Computed properties of ReAg8 (I4/mmm)

This crystal was modelled from WPt8 (I4/mmm; itself a constructed crystal) by replacing W by Re, then replacing Pt by Ag.

Our DFT code relaxed the cell in r2SCAN, with our DFT code's soft PAW datasets, plane waves to 500 eV, Gaussian smearing of 0.1 eV. A copy was also relaxed with the hybrid HSE06 (our DFT code) and PBEsol (our DFT code).

Computing times, on virtual CPUs of a shared AMD EPYC server
Method | k-points | One run
r2SCAN (our DFT code) | 8×8×8 | 2 min on 2 CPUs
r2SCAN (VASP) | 8×8×8 | not given
PBEsol (our DFT code) | 8×8×8 | 87 s on 1 CPU
r2SCAN+rVV10 (our DFT code) | 8×8×8 | 48 s on 2 CPUs
HSE06 (our DFT code) | 8×8×8 | 2.2 min on 16 CPUs
HSEsol (our DFT code) | 8×8×8 | 79 s on 16 CPUs
One run is the wall time to compute the 9-atom cell from scratch, at fixed geometry with those k-points, plus any analysis of its bands, orbitals and charges, which differs between methods.

r2SCAN tends to overstate a metal's moments. HSE06 tends to make a metal's bands too wide and its moments too large, so a GGA is often nearer to measurement. The density of states is a broadened average over interpolated bands, and can be 20% or more from the value at the Fermi level itself. The spins were started parallel, and another order may lie lower.

The crystal is tetragonal (I4/mmm). Its primitive cell in POSCAR format:
ReAg8
1.0
-4.3749 4.3749 2.0207
4.3749 -4.3749 2.0207
4.3749 4.3749 -2.0207
Re Ag
1 8
Direct
0 0 0
0.3352 0.3352 0.6703
0.6648 0.6648 0.3297
0.3352 0.6648 0
0.6648 0.3352 0
0 0.3318 0.3318
0 0.6682 0.6682
0.3318 0 0.3318
0.6682 0 0.6682

Property | r2SCAN | HSE06 | PBEsol
Formation energy (eV/atom) | 0.400 | 0.392 | 0.400
Spin moment per atom (μB) | 0.34 | 0.39 | 0.18
Volume per atom (Å³) | 17.19 | 17.66 | 16.43
Bulk modulus (GPa) | n/a | n/a | 132
Density of states at E_F (states/eV per atom) | 0.44 | 0.34 | 0.60
Shear modulus (GPa) | n/a | n/a | 32

It has no band gap in r2SCAN. It has none in HSE06 or HSEsol either. VdW-DF2 in the program VASP disagrees on the volume per atom, giving 19.69 Å³. The machine-learned potential MACE-MPA-0 disagrees on the bulk modulus, giving 97 GPa.

At 0 K, r2SCAN finds no imaginary vibration at the zone centre. In r2SCAN it is unstable against its elements.